Relaxed structures from a DFT study of these cases:
- an In vacancy with added H near the interface of amorphous Al2O3 on bixbyite In2O3(001)
- an In vacancy near the interface of amorphous Al2O3 on bixbyite In2O3(001)

They can include metastable forms and reference structures, such as a clean host or a free molecule. Learned potentials proposed many of the starting structures, and made any amorphous part.

A periodic cell (Al44HIn47O138, charge -1, net moment 1 μB), relaxed in r2SCAN:
230
Lattice="10.1571 0 0 0 10.1571 0 0 0 26.5713" pbc="T T T"
O 6.547 4.008 0.12
O 1.94 4.504 0.181
O 3.864 9.408 0.321
In 2.639 7.713 0.918
In 0.084 4.925 1.03
In 7.869 2.66 1.139
In 7.585 7.71 1.139
In 0.196 9.792 1.068
In 2.699 2.788 1.183
In 5.299 5.389 1.188
In 5.257 0.525 1.251
O 9.298 1.208 2.092
O 1.179 6.406 2.104
O 6.294 9.061 2.121
O 4.191 3.993 2.202
O 3.981 6.753 2.29
O 9.057 8.628 2.449
O 1.709 9.123 2.393
O 3.635 1.31 2.518
O 8.744 4.118 2.462
O 6.752 6.291 2.488
O 6.485 1.699 2.616
O 1.357 3.608 2.63
In 7.812 0.092 3.327
In 2.641 5.213 3.291
In 0.469 7.728 3.633
In 5.491 7.719 3.647
In 4.897 2.65 3.748
In 9.973 2.656 3.673
In 2.646 0.126 3.973
In 7.769 5.199 4.033
O 3.984 8.693 4.734
O 1.341 1.679 4.807
O 6.431 3.649 4.799
O 1.715 6.336 4.841
O 9.081 6.789 4.756
O 6.767 9.162 4.835
O 8.736 1.245 4.863
O 3.641 4.112 4.867
O 9.188 4.007 5.225
O 6.294 6.414 5.205
O 1.23 9.089 5.188
O 4.084 1.3 5.251
In 0.153 0.479 6.226
In 2.678 2.68 6.213
In 7.771 2.683 6.227
In 5.202 4.873 6.219
In 0.143 5.56 6.193
In 2.65 7.75 6.2
In 7.734 7.76 6.191
In 5.212 9.944 6.203
O 1.262 4.029 7.132
O 6.331 1.343 7.161
O 4.069 6.412 7.169
O 9.168 9.105 7.165
O 6.782 4.111 7.526
O 8.706 6.334 7.472
O 3.612 9.191 7.527
O 1.717 1.246 7.565
O 9.123 1.724 7.641
O 4.039 3.628 7.615
O 1.321 6.792 7.612
O 6.387 8.732 7.611
In 7.744 0.162 8.391
In 2.666 5.203 8.437
In 9.94 7.742 8.735
In 4.799 7.779 8.729
In 0.552 2.708 8.776
In 5.556 2.696 8.777
In 2.66 0.147 9.123
In 7.75 5.243 9.052
O 9.021 3.6 9.689
O 6.338 6.797 9.775
O 6.809 1.293 9.926
O 4.003 1.707 9.918
O 1.862 3.945 9.858
O 1.318 8.711 9.877
O 8.689 9.204 9.928
O 3.616 6.368 9.951
O 9.071 6.463 10.211
O 6.363 4.06 10.283
O 4.073 9.125 10.332
O 1.221 1.305 10.369
In 7.588 7.787 11.176
In 5.177 0.545 11.296
In 7.838 2.739 11.275
In 5.229 5.584 11.268
In 2.655 7.767 11.327
In 0.127 9.924 11.3
In 2.609 2.69 11.361
H 9.805 7.391 11.828
O 4.149 4.023 12.17
O 6.345 9.18 12.22
O 9.389 8.136 12.329
O 9.124 1.13 12.424
O 1.342 6.447 12.398
O 6.374 1.879 12.562
O 6.807 6.352 12.576
O 4.074 6.874 12.687
O 1.67 9.223 12.704
O 8.661 3.874 12.799
O 3.694 1.292 12.854
O 1.626 3.403 13.078
In 2.707 5.208 13.348
In 7.484 0.318 13.529
In 4.93 2.814 13.818
In 10.029 2.738 13.924
In 5.537 7.74 13.905
In 0.627 7.602 13.964
In 7.963 5.308 14.102
In 2.572 0.127 14.257
O 7.071 8.924 14.797
O 4.053 4.506 14.854
O 9.018 6.953 14.917
O 4.209 9.128 14.991
O 5.93 1.26 15.13
O 6.702 3.618 15.072
O 1.087 1.403 15.157
O 8.707 1.158 15.251
O 2.096 6.33 15.285
O 6.274 6.262 15.279
O 9.353 4.131 15.451
O 1.184 8.927 15.524
Al 7.327 2.115 15.806
Al 8.01 8.021 15.915
Al 4.812 0.258 16.037
Al 10.153 0.187 16.124
Al 5.95 4.793 16.161
O 3.429 1.323 16.29
Al 3.114 5.019 16.298
O 1.685 3.936 16.457
Al 1.745 7.381 16.729
Al 1.923 2.132 16.756
Al 0.11 4.808 16.77
O 9.136 9.042 16.908
O 4.64 4.134 17.18
O 0.213 6.53 17.301
O 7.421 4.919 17.369
O 7.028 7.683 17.358
O 5.651 10.041 17.51
O 0.631 1.105 17.572
O 7.34 2.138 17.572
O 3.078 6.295 17.603
O 1.432 8.582 18.065
Al 9.831 8.121 18.346
Al 8.009 3.571 18.405
O 9.792 3.997 18.392
Al 7.415 6.341 18.377
O 2.418 2.815 18.542
Al 5.858 8.493 18.452
Al 4.14 3.241 18.596
Al 6.542 0.907 18.71
O 4.193 8.264 18.962
O 5.904 6.5 19.234
Al 0.724 0.7 19.298
Al 3.848 6.437 19.305
O 5.008 1.847 19.397
O 8.735 6.967 19.423
Al 2.583 8.763 19.357
Al 1.083 3.582 19.48
O 6.812 9.453 19.57
O 9.71 9.514 19.638
O 6.911 3.937 19.719
O 4.194 4.587 19.728
O 2.422 0.291 19.813
O 7.703 1.462 20.055
O 2.229 7.24 20.148
O 0.264 2.17 20.217
O 1.802 4.708 20.639
Al 5.897 5.282 20.615
Al 8.201 9.867 20.667
Al 3.934 1.015 20.779
Al 6.485 2.573 20.919
O 4.397 6.35 21.221
Al 8.492 6.824 21.232
O 3.09 2.428 21.543
Al 3.614 4.217 21.495
Al 1.561 6.294 21.466
Al 9.287 2.279 21.631
O 5.546 1.209 21.739
O 7.252 5.719 21.697
O 5.431 3.926 21.791
O 7.833 8.402 21.793
O 3.729 9.477 21.773
O 9.993 6.17 21.943
O 9.132 0.543 22.046
O 7.769 2.984 22.098
Al 3.994 7.721 22.23
O 0.195 3.39 22.576
O 2.35 7.302 22.763
O 1.46 0.929 22.937
Al 1.879 2.803 22.912
Al 6.894 4.222 23.089
O 2.778 4.478 23.063
Al 2.912 10.139 23.187
Al 10.137 0.045 23.404
Al 9.927 4.977 23.363
Al 6.912 8.299 23.355
Al 5.706 1.174 23.485
O 5.195 7.759 23.539
O 0.09 8.533 23.924
O 6.877 10.017 23.994
O 4.082 0.899 24.117
O 8.403 4.685 24.129
O 6.09 5.39 24.148
O 6.146 2.721 24.163
O 7.933 7.365 24.417
O 0.861 5.833 24.491
Al 1.73 7.634 24.489
O 2.491 9.287 24.615
O 1.69 2.993 24.683
O 9.472 1.009 24.79
Al 4.834 6.359 24.909
Al 2.404 4.774 25.023
Al 7.471 5.782 25.251
Al 7.902 0.33 25.39
O 3.127 6.766 25.352
Al 9.431 7.754 25.384
O 4.196 4.588 25.539
Al 0.451 2.176 25.607
Al 5.313 3.217 25.632
Al 3.207 0.414 25.741
O 6.039 6.735 26.277
O 0.868 8.029 26.287
O 8.594 9.121 26.305
O 4.22 1.95 26.427
O 1.572 1.081 26.549
O 6.912 1.165 26.512
O 8.788 6.317 26.513
O 9.57 3.174 26.551

A periodic cell (Al44HIn47O138), relaxed in r2SCAN:
230
Lattice="10.1571 0 0 0 10.1571 0 0 0 26.5713" pbc="T T T"
O 6.604 4.068 0.065
O 1.996 4.507 0.163
O 3.88 9.403 0.313
In 2.642 7.723 0.924
In 0.113 4.934 1.03
In 7.892 2.678 1.131
In 0.199 9.789 1.063
In 5.27 0.526 1.25
In 2.717 2.77 1.186
In 5.304 5.399 1.192
In 7.595 7.714 1.151
O 9.306 1.216 2.07
O 1.194 6.406 2.099
O 6.302 9.068 2.122
O 4.212 3.987 2.19
O 3.985 6.755 2.292
O 1.714 9.125 2.389
O 3.65 1.306 2.518
O 8.759 4.128 2.454
O 6.756 6.293 2.49
O 9.066 8.634 2.451
O 6.498 1.716 2.6
O 1.366 3.616 2.605
In 7.817 0.099 3.324
In 2.656 5.214 3.295
In 0.473 7.729 3.634
In 9.983 2.66 3.665
In 5.498 7.724 3.652
In 4.91 2.649 3.752
In 2.653 0.128 3.973
In 7.777 5.202 4.033
O 3.987 8.696 4.732
O 8.743 1.252 4.844
O 1.349 1.685 4.797
O 6.44 3.654 4.799
O 1.718 6.338 4.837
O 9.086 6.792 4.758
O 6.774 9.165 4.835
O 3.649 4.111 4.864
O 9.199 4.01 5.218
O 6.3 6.415 5.206
O 1.234 9.092 5.183
O 4.088 1.304 5.251
In 0.153 0.478 6.214
In 2.679 2.681 6.216
In 7.777 2.688 6.224
In 5.214 4.875 6.225
In 0.144 5.565 6.194
In 2.652 7.755 6.197
In 7.736 7.755 6.197
In 5.217 9.947 6.2
O 1.26 4.032 7.138
O 6.332 1.348 7.156
O 4.071 6.414 7.164
O 9.17 9.098 7.165
O 6.79 4.114 7.534
O 8.712 6.325 7.483
O 3.616 9.193 7.524
O 1.71 1.255 7.563
O 9.126 1.703 7.603
O 4.039 3.634 7.617
O 1.322 6.801 7.612
O 6.392 8.733 7.612
In 7.746 0.17 8.382
In 2.664 5.21 8.421
In 4.807 7.778 8.72
In 9.934 7.75 8.739
In 0.514 2.709 8.776
In 5.562 2.7 8.771
In 2.655 0.151 9.109
In 7.802 5.21 9.082
O 9.006 3.55 9.701
O 6.334 6.782 9.775
O 6.785 1.278 9.922
O 3.997 1.71 9.912
O 1.86 3.951 9.853
O 3.612 6.366 9.945
O 1.316 8.721 9.876
O 8.685 9.241 9.936
O 9.061 6.51 10.227
O 6.361 4.053 10.294
O 4.074 9.127 10.324
O 1.221 1.309 10.364
In 7.58 7.802 11.163
In 5.175 0.547 11.288
In 2.611 2.677 11.345
In 7.856 2.72 11.259
In 5.228 5.577 11.256
In 2.659 7.78 11.311
In 0.127 9.932 11.302
H 9.774 7.415 11.817
O 4.134 4.02 12.159
O 6.331 9.179 12.225
O 9.38 8.156 12.342
O 9.124 1.131 12.44
O 1.344 6.453 12.384
O 6.374 1.881 12.558
O 6.795 6.36 12.582
O 4.067 6.869 12.681
O 1.677 9.216 12.703
O 8.646 3.872 12.811
O 3.675 1.307 12.855
O 1.561 3.435 13.02
In 2.705 5.212 13.339
In 7.477 0.313 13.53
In 4.934 2.813 13.821
In 10.003 2.722 13.942
In 5.53 7.743 13.91
In 0.617 7.607 13.962
In 7.951 5.313 14.113
In 2.568 0.122 14.265
O 3.982 4.451 14.832
O 7.069 8.919 14.804
O 9.009 6.956 14.922
O 4.207 9.124 14.989
O 5.927 1.251 15.126
O 6.697 3.613 15.087
O 1.087 1.416 15.154
O 8.705 1.158 15.257
O 6.228 6.234 15.275
O 2.092 6.339 15.275
O 9.347 4.139 15.452
O 1.173 8.936 15.518
Al 7.318 2.105 15.814
Al 8.024 8.04 15.927
Al 4.809 0.251 16.04
Al -0.001 0.193 16.131
Al 5.989 4.785 16.207
O 3.423 1.313 16.289
Al 3.108 5.015 16.291
O 1.675 3.939 16.464
Al 1.742 7.378 16.73
Al 1.925 2.137 16.763
Al 0.103 4.808 16.779
O 9.138 9.053 16.923
O 4.64 4.136 17.17
O 0.206 6.533 17.303
O 7.44 4.915 17.384
O 7.032 7.669 17.351
O 5.653 10.032 17.511
O 0.633 1.11 17.576
O 7.334 2.138 17.576
O 3.071 6.289 17.599
O 1.435 8.584 18.061
Al 8.018 3.558 18.423
O 9.795 3.995 18.401
Al 7.429 6.341 18.388
Al 9.837 8.124 18.357
O 2.422 2.817 18.543
Al 5.861 8.481 18.454
Al 4.143 3.243 18.593
Al 6.542 0.899 18.711
O 4.192 8.256 18.961
O 5.914 6.504 19.239
Al 0.727 0.703 19.302
Al 3.836 6.434 19.303
O 5.012 1.85 19.397
O 8.74 6.968 19.437
Al 2.585 8.764 19.355
Al 1.088 3.581 19.486
O 6.819 9.446 19.568
O 9.716 9.514 19.646
O 6.914 3.943 19.726
O 4.195 4.59 19.722
O 2.426 0.292 19.811
O 7.704 1.462 20.051
O 2.221 7.241 20.146
O 0.268 2.171 20.225
Al 5.89 5.283 20.615
O 1.805 4.707 20.651
Al 8.202 9.865 20.67
Al 3.932 1.015 20.777
Al 6.481 2.57 20.914
O 4.39 6.346 21.223
Al 8.482 6.822 21.244
O 3.087 2.428 21.543
Al 3.61 4.221 21.494
Al 1.545 6.298 21.464
Al 9.286 2.277 21.636
O 5.545 1.204 21.736
O 7.233 5.722 21.722
O 5.426 3.923 21.789
O 7.832 8.4 21.802
O 3.727 9.472 21.775
O 9.98 6.16 21.95
O 9.124 0.542 22.053
O 7.766 2.985 22.092
Al 3.982 7.718 22.227
O 0.19 3.385 22.591
O 2.338 7.298 22.764
O 1.455 0.923 22.937
Al 1.877 2.795 22.91
Al 6.879 4.213 23.08
O 2.789 4.473 23.073
Al 2.908 10.134 23.186
Al 10.132 0.039 23.407
Al 9.904 4.97 23.37
Al 6.921 8.294 23.366
Al 5.705 1.166 23.48
O 5.193 7.759 23.541
O 0.07 8.524 23.928
O 6.878 10.012 24.001
O 4.083 0.888 24.118
O 8.371 4.676 24.134
O 6.143 2.718 24.152
O 6.041 5.369 24.166
O 7.907 7.326 24.433
O 0.851 5.817 24.493
Al 1.714 7.632 24.491
O 2.483 9.282 24.616
O 1.707 2.985 24.682
O 9.479 1.007 24.8
Al 4.837 6.434 24.909
Al 2.411 4.771 24.98
Al 7.449 5.726 25.311
O 3.122 6.757 25.338
Al 7.904 0.335 25.392
Al 9.41 7.738 25.386
O 4.211 4.577 25.55
Al 0.47 2.168 25.603
Al 5.346 3.201 25.639
Al 3.215 0.407 25.736
O 6.026 6.75 26.284
O 0.861 8.017 26.284
O 8.582 9.118 26.305
O 4.242 1.95 26.429
O 6.917 1.207 26.494
O 9.61 3.198 26.544
O 8.786 6.307 26.53
O 1.59 1.079 26.552

A periodic cell (Al44HIn47O138, charge +1, net moment 1 μB), relaxed in r2SCAN:
230
Lattice="10.1571 0 0 0 10.1571 0 0 0 26.5713" pbc="T T T"
O 9.605 3.168 0
O 6.584 4.003 0.125
O 1.976 4.535 0.194
O 3.889 9.398 0.328
In 2.666 7.707 0.911
In 0.11 4.938 1.016
In 7.9 2.658 1.14
In 7.613 7.703 1.136
In 0.227 9.778 1.07
In 5.289 0.518 1.246
In 2.729 2.794 1.164
In 5.324 5.385 1.175
O 9.333 1.197 2.107
O 1.193 6.405 2.132
O 6.332 9.06 2.134
O 4.221 3.995 2.204
O 4.013 6.756 2.293
O 1.739 9.119 2.411
O 3.674 1.313 2.518
O 8.784 4.118 2.483
O 6.783 6.285 2.51
O 9.086 8.605 2.481
O 6.526 1.694 2.626
O 1.403 3.605 2.634
In 7.852 0.089 3.32
In 2.671 5.22 3.27
In 5.538 7.715 3.639
In 4.94 2.653 3.723
In 10.012 2.664 3.653
In 0.512 7.737 3.653
In 2.689 0.131 3.957
In 7.82 5.205 4.042
O 4.046 8.701 4.736
O 1.382 1.693 4.803
O 6.47 3.652 4.805
O 8.779 1.251 4.876
O 3.683 4.131 4.865
O 1.774 6.344 4.863
O 9.144 6.794 4.87
O 6.825 9.165 4.857
O 6.371 6.424 5.249
O 1.287 9.1 5.217
O 4.135 1.315 5.253
O 9.233 4.024 5.263
In 0.203 0.515 6.206
In 2.726 2.698 6.176
In 7.813 2.666 6.201
In 5.235 4.875 6.184
In 0.216 5.568 6.21
In 2.732 7.766 6.189
In 7.79 7.779 6.217
In 5.269 9.955 6.18
O 1.324 4.048 7.144
O 6.387 1.332 7.186
O 4.159 6.423 7.203
O 9.219 9.155 7.17
O 6.82 4.093 7.509
O 3.697 9.205 7.53
O 1.764 1.284 7.553
O 4.083 3.634 7.617
O 1.407 6.813 7.629
O 6.471 8.74 7.637
O 9.159 1.768 7.7
O 8.82 6.397 7.723
In 7.801 0.17 8.427
In 2.748 5.214 8.427
In 0.597 2.733 8.746
In 4.924 7.8 8.728
In 10.085 7.877 8.678
In 5.584 2.664 8.752
In 7.657 5.235 9.002
In 2.741 0.224 9.08
O 1.394 8.829 9.844
O 9.162 3.881 9.855
O 1.832 4.047 9.871
O 6.545 6.834 9.869
O 8.758 9.085 9.942
O 6.87 1.312 9.961
O 4.033 1.772 9.951
O 3.727 6.41 9.959
O 6.363 4.071 10.271
O 4.161 9.184 10.279
O 1.253 1.368 10.364
H 9.754 4.354 10.469
O 9.839 6.64 10.869
In 2.752 7.894 11.222
In 7.785 2.773 11.343
In 5.246 5.596 11.309
In 0.121 10.018 11.319
In 5.168 0.601 11.35
In 2.612 2.781 11.364
In 7.641 7.894 11.381
O 0.661 6.659 11.762
O 4.171 4.057 12.246
O 6.204 9.182 12.273
O 9.178 1.394 12.354
O 6.382 1.84 12.635
O 6.715 6.432 12.627
O 1.656 9.095 12.642
O 8.617 4.083 12.721
O 3.874 6.868 12.702
O 9.045 8.835 12.68
O 3.562 1.337 12.853
O 1.479 3.724 12.902
In 7.63 0.204 13.465
In 2.716 5.256 13.494
In 4.895 2.774 13.872
In 9.984 2.88 13.866
In 0.317 7.789 13.878
In 5.418 7.777 13.977
In 7.841 5.326 14.168
In 2.462 0.133 14.274
O 3.931 4.414 14.936
O 1.768 6.55 14.919
O 8.821 7.025 14.892
O 6.886 9.012 14.885
O 4.063 9.091 15.018
O 0.993 1.537 15.097
O 6.672 3.604 15.09
O 8.613 1.144 15.209
O 5.757 1.299 15.187
O 6.081 6.196 15.276
O 9.313 4.195 15.405
O 1.008 9.088 15.409
Al 7.218 2.048 15.798
Al 7.915 8.128 15.939
Al 4.712 0.215 16.063
Al 10.047 0.261 16.095
Al 5.979 4.758 16.245
O 3.29 1.248 16.27
O 1.623 3.957 16.425
Al 3.188 4.776 16.483
Al 1.677 7.348 16.58
Al 1.835 2.135 16.733
Al 0.043 4.811 16.766
O 9.068 9.091 16.915
O 4.676 4.019 17.238
O 0.163 6.537 17.215
O 6.98 7.644 17.341
O 7.435 4.9 17.377
O 3.026 6.261 17.429
O 5.599 10.014 17.514
O 0.558 1.133 17.552
O 7.309 2.107 17.558
O 1.425 8.56 17.927
Al 9.822 8.135 18.303
Al 7.993 3.519 18.42
O 9.771 3.992 18.384
Al 7.42 6.333 18.38
Al 5.831 8.461 18.448
O 2.392 2.845 18.501
Al 6.519 0.87 18.707
Al 4.129 3.171 18.676
O 4.153 8.208 18.887
O 5.89 6.471 19.211
Al 2.544 8.746 19.249
Al 0.704 0.711 19.285
Al 3.816 6.425 19.297
O 4.979 1.781 19.407
O 8.744 6.97 19.398
Al 1.064 3.591 19.49
O 6.806 9.417 19.554
O 9.721 9.502 19.611
O 6.87 3.905 19.703
O 4.159 4.581 19.717
O 2.402 0.263 19.762
O 7.684 1.44 20.03
O 2.183 7.217 20.049
O 0.254 2.174 20.212
O 1.794 4.708 20.647
Al 5.888 5.275 20.609
Al 8.203 9.858 20.654
Al 3.93 0.975 20.797
Al 6.495 2.554 20.93
O 4.378 6.363 21.188
Al 8.494 6.824 21.218
Al 1.545 6.318 21.422
O 3.084 2.414 21.522
Al 3.61 4.206 21.509
O 5.554 1.199 21.749
Al 9.318 2.279 21.662
O 7.253 5.714 21.668
O 5.428 3.922 21.783
O 7.843 8.4 21.784
O 3.728 9.478 21.767
O 9.992 6.172 21.929
O 9.147 0.536 22.032
O 7.788 2.986 22.081
Al 4.006 7.722 22.227
O 0.224 3.387 22.591
O 2.348 7.304 22.719
O 1.472 0.925 22.95
Al 1.903 2.791 22.939
Al 6.91 4.216 23.086
O 2.817 4.449 23.088
Al 2.921 10.131 23.195
Al 10.145 0.037 23.402
Al 9.948 4.983 23.357
Al 6.931 8.297 23.355
Al 5.719 1.166 23.495
O 5.212 7.753 23.526
O 0.112 8.528 23.929
O 6.893 10.011 24.002
O 4.09 0.897 24.12
O 8.422 4.683 24.118
O 6.11 5.388 24.144
O 6.167 2.717 24.16
O 7.954 7.366 24.419
O 0.88 5.838 24.484
Al 1.747 7.62 24.466
O 2.519 9.265 24.617
O 1.712 2.992 24.709
O 9.486 1.004 24.79
Al 4.86 6.358 24.905
Al 2.436 4.779 25.028
Al 7.496 5.778 25.244
O 3.146 6.749 25.321
Al 7.922 0.32 25.396
Al 9.456 7.749 25.386
Al 0.469 2.163 25.613
Al 5.346 3.212 25.637
O 4.232 4.588 25.57
Al 3.228 0.4 25.744
O 6.066 6.737 26.279
O 0.892 8.021 26.3
O 8.621 9.115 26.32
O 4.25 1.941 26.431
O 6.94 1.16 26.522
O 8.812 6.309 26.515
O 1.595 1.068 26.556

A periodic cell (Al44HIn47O138, charge +1, net moment 1 μB), relaxed in r2SCAN:
230
Lattice="10.1571 0 0 0 10.1571 0 0 0 26.5713" pbc="T T T"
O 9.597 3.172 -0.001
O 6.577 4.007 0.124
O 1.97 4.534 0.196
O 3.882 9.4 0.331
In 2.657 7.712 0.925
In 0.105 4.935 1.028
In 7.891 2.659 1.143
In 7.61 7.704 1.143
In 0.22 9.783 1.078
In 2.722 2.796 1.173
In 5.321 5.386 1.185
In 5.28 0.519 1.253
O 9.322 1.2 2.104
O 1.187 6.41 2.137
O 6.325 9.06 2.135
O 4.213 3.996 2.209
O 4.006 6.756 2.298
O 1.729 9.123 2.417
O 3.66 1.314 2.522
O 8.773 4.118 2.482
O 6.778 6.288 2.511
O 9.079 8.609 2.484
O 6.512 1.694 2.626
O 1.388 3.608 2.635
In 7.841 0.09 3.327
In 2.66 5.221 3.282
In 5.529 7.717 3.644
In 4.921 2.651 3.735
In 9.998 2.664 3.661
In 0.502 7.741 3.663
In 2.673 0.138 3.969
In 7.807 5.201 4.044
O 4.033 8.702 4.738
O 1.366 1.699 4.813
O 6.456 3.65 4.8
O 8.766 1.253 4.871
O 3.66 4.128 4.872
O 1.761 6.35 4.871
O 9.132 6.79 4.865
O 6.814 9.161 4.862
O 6.356 6.421 5.244
O 1.276 9.109 5.225
O 4.108 1.317 5.263
O 9.219 4.025 5.263
In 0.191 0.526 6.226
In 2.69 2.702 6.201
In 7.799 2.668 6.207
In 5.223 4.873 6.186
In 0.199 5.57 6.219
In 2.72 7.771 6.197
In 7.777 7.761 6.221
In 5.251 9.953 6.179
O 6.363 1.33 7.177
O 1.29 4.059 7.169
O 4.15 6.426 7.204
O 9.213 9.134 7.166
O 6.791 4.093 7.505
O 3.686 9.209 7.54
O 1.724 1.316 7.591
O 4.062 3.635 7.609
O 1.406 6.82 7.637
O 6.461 8.73 7.634
O 9.142 1.736 7.675
O 8.812 6.389 7.723
In 7.793 0.155 8.393
In 2.741 5.215 8.424
In 5.557 2.661 8.735
In 4.929 7.79 8.729
In 10.075 7.867 8.678
In 0.505 2.808 8.819
In 7.722 5.15 9.026
In 2.72 0.238 9.079
O 9.053 3.76 9.836
O 6.821 1.232 9.937
O 1.884 4.046 9.878
O 6.569 6.797 9.873
O 1.386 8.825 9.857
O 8.76 9.091 9.946
O 4.022 1.768 9.961
O 3.735 6.412 9.964
O 6.307 4.031 10.283
O 4.159 9.181 10.281
O 1.243 1.374 10.395
O 9.842 6.624 10.9
In 7.829 2.7 11.189
In 2.758 7.887 11.213
In 5.175 0.596 11.332
In 5.258 5.585 11.29
In 0.131 10.017 11.316
In 2.609 2.788 11.36
In 7.642 7.897 11.36
O 0.67 6.648 11.792
H 9.316 4.612 12.058
O 4.159 4.069 12.269
O 6.21 9.183 12.282
O 9.2 1.437 12.393
O 6.443 1.873 12.6
O 8.685 4.17 12.65
O 6.753 6.412 12.636
O 3.895 6.874 12.705
O 9.05 8.852 12.679
O 1.671 9.098 12.654
O 3.589 1.341 12.863
O 1.462 3.735 12.923
In 7.64 0.219 13.457
In 2.742 5.258 13.506
In 4.927 2.779 13.833
In 10.045 2.804 13.915
In 0.34 7.805 13.871
In 5.435 7.791 13.961
In 7.842 5.386 14.221
In 2.5 0.115 14.273
O 1.772 6.538 14.919
O 8.844 7.063 14.904
O 6.902 9.036 14.888
O 6.713 3.623 15.049
O 3.988 4.439 14.958
O 4.096 9.097 15.022
O 1.042 1.497 15.124
O 8.655 1.172 15.209
O 5.781 1.318 15.17
O 9.34 4.214 15.339
O 6.092 6.219 15.284
O 1.04 9.065 15.432
Al 7.24 2.061 15.789
Al 7.924 8.158 15.95
Al 4.747 0.225 16.061
Al 10.084 0.246 16.116
Al 5.945 4.751 16.211
O 3.329 1.25 16.296
O 1.631 3.937 16.402
Al 3.191 4.768 16.491
Al 1.674 7.35 16.578
Al 0.055 4.805 16.742
Al 1.871 2.12 16.763
O 9.081 9.104 16.927
O 4.683 4.008 17.245
O 0.162 6.526 17.204
O 7.428 4.894 17.347
O 6.996 7.651 17.344
O 3.022 6.253 17.431
O 7.312 2.11 17.547
O 5.629 10.011 17.508
O 0.58 1.127 17.568
O 1.419 8.547 17.941
Al 9.821 8.129 18.317
Al 7.989 3.524 18.41
O 9.771 3.982 18.352
Al 7.42 6.322 18.367
O 2.398 2.856 18.499
Al 5.839 8.456 18.454
Al 6.526 0.869 18.709
Al 4.138 3.171 18.686
O 4.154 8.212 18.876
O 5.892 6.473 19.2
Al 0.702 0.706 19.304
Al 3.816 6.429 19.302
Al 2.547 8.746 19.256
O 4.984 1.777 19.407
O 8.744 6.96 19.393
Al 1.06 3.594 19.483
O 6.803 9.418 19.564
O 9.718 9.499 19.62
O 6.872 3.912 19.694
O 4.16 4.586 19.72
O 2.403 0.263 19.766
O 7.686 1.445 20.025
O 2.191 7.217 20.056
O 0.251 2.181 20.209
O 1.789 4.711 20.635
Al 5.89 5.284 20.611
Al 8.2 9.859 20.664
Al 3.937 0.973 20.805
Al 6.498 2.559 20.929
O 4.39 6.377 21.183
Al 8.496 6.825 21.219
Al 1.55 6.314 21.43
O 3.086 2.414 21.518
Al 3.613 4.2 21.508
Al 9.32 2.284 21.666
O 7.255 5.716 21.665
O 5.56 1.203 21.75
O 5.43 3.925 21.778
O 7.845 8.4 21.787
O 3.729 9.482 21.768
O 9.994 6.173 21.929
O 9.147 0.541 22.033
O 7.789 2.991 22.078
Al 4.008 7.725 22.232
O 0.224 3.393 22.589
O 2.35 7.307 22.722
O 1.47 0.929 22.945
Al 1.901 2.795 22.939
Al 6.909 4.215 23.093
O 2.809 4.455 23.075
Al 2.919 10.134 23.197
Al 10.144 0.04 23.407
Al 9.945 4.986 23.361
Al 6.931 8.297 23.36
Al 5.719 1.167 23.498
O 5.213 7.757 23.529
O 0.109 8.531 23.93
O 6.895 10.013 24.001
O 4.088 0.901 24.119
O 8.419 4.683 24.12
O 6.109 5.393 24.141
O 6.164 2.721 24.159
O 7.954 7.365 24.421
O 0.879 5.84 24.483
Al 1.745 7.623 24.474
O 2.515 9.269 24.618
O 1.709 2.997 24.706
O 9.483 1.009 24.79
Al 4.856 6.354 24.911
Al 2.431 4.784 25.034
Al 7.492 5.779 25.251
O 3.143 6.747 25.321
Al 7.92 0.324 25.399
Al 9.453 7.751 25.391
Al 0.466 2.169 25.617
Al 5.34 3.21 25.64
O 4.226 4.586 25.56
Al 3.222 0.405 25.749
O 6.061 6.734 26.281
O 0.891 8.022 26.299
O 8.618 9.118 26.321
O 4.242 1.943 26.433
O 6.929 1.165 26.517
O 8.809 6.312 26.518
O 1.589 1.071 26.556
